Relaxed structures from a DFT study of the aqueous cleavage of the Si-C bond of Si(OH)3-CH(SiH3)2 (a cluster model of SiC or SiCO) by water; 3 further explicit waters

They can include metastable forms and fragments. Learned potentials proposed many of the starting structures.

The reactants' complex (1 C, 18 H, 7 O and 3 Si atoms, singlet), relaxed in B3LYP-D4 in a continuum of water:
29
pbc="F F F"
O -1.295 -0.372 -0.058
Si 0.304 -0.695 -0.274
O 0.887 0.132 -1.576
O 1.17 -0.304 1.07
C 0.463 -2.514 -0.576
Si 0.072 -3.025 -2.344
Si -0.499 -3.56 0.657
O 0.472 2.811 -1.126
O -1.816 2.292 0.268
O 1.714 2.377 1.275
O -0.635 2.779 2.66
H -1.568 0.572 0.061
H 0.791 1.114 -1.557
H 1.435 0.64 1.191
H 1.528 -2.765 -0.415
H -1.22 -2.442 -2.786
H -0.043 -4.505 -2.437
H 1.138 -2.586 -3.278
H 0.026 -4.95 0.656
H -0.394 -3.023 2.038
H -1.937 -3.613 0.286
H 2.6 2.735 1.437
H 0.5 3.546 -1.756
H -0.442 2.79 -0.751
H -2.704 2.67 0.185
H 1.44 2.692 0.381
H 0.274 2.661 2.298
H -1.505 2.501 1.189
H -0.756 2.042 3.279

The products' complex (1 C, 18 H, 7 O and 3 Si atoms, singlet), relaxed in B3LYP-D4 in a continuum of water:
29
pbc="F F F"
O -1.073 1.506 -2.526
Si 0.446 1.789 -2.01
O 1.096 3.04 -2.838
O 1.411 0.487 -2.168
C 0.917 -1.083 1.275
Si 1.706 0.162 2.425
Si -0.332 -2.255 2.028
O 0.059 -1.84 -2.043
O 0.315 2.288 -0.443
O -2.159 -0.526 -1.051
O -1.896 1.272 0.962
H -1.567 0.765 -2.094
H -1.08 1.677 0.596
H 1.716 -1.677 0.798
H 0.41 -0.526 0.471
H 0.665 0.952 3.136
H 2.563 1.114 1.668
H 2.549 -0.511 3.448
H -1.472 -1.501 2.611
H 0.284 -3.063 3.114
H -0.868 -3.191 1.006
H 0.439 -2.484 -1.426
H 0.984 -0.411 -2.108
H 1.124 2.474 0.057
H 1.413 2.887 -3.74
H -3.075 -0.816 -1.176
H -0.765 -1.519 -1.609
H -2.147 0.01 -0.216
H -1.66 0.98 1.856

An intermediate (1 C, 18 H, 7 O and 3 Si atoms, singlet), relaxed in B3LYP-D4 in a continuum of water:
29
pbc="F F F"
O 0.854 0.015 -1.341
Si 0.208 -0.941 -0.055
O -0.259 -2.2 -1.194
O 1.223 -2.034 0.75
C -1.603 -0.683 0.454
Si -2.517 -2.293 0.726
Si -2.516 0.405 -0.76
O 2.262 2.075 -1.206
O 3.392 1.074 0.888
O 0.795 0.419 1.026
O 0.484 3.015 0.408
H 0.745 -0.409 -2.204
H 0.456 -2.813 -1.416
H 1.762 -1.625 1.441
H -1.648 -0.127 1.406
H -1.665 -3.352 1.326
H -3.645 -2.064 1.676
H -3.125 -2.832 -0.519
H -3.958 0.517 -0.398
H -1.965 1.786 -0.78
H -2.452 -0.131 -2.143
H 2.905 1.764 -0.478
H 1.601 2.653 -0.69
H 1.686 1.205 -1.357
H 2.47 0.729 1.059
H 0.495 0.307 1.939
H -0.38 3.19 0.004
H 3.944 0.291 0.739
H 0.452 2.059 0.699
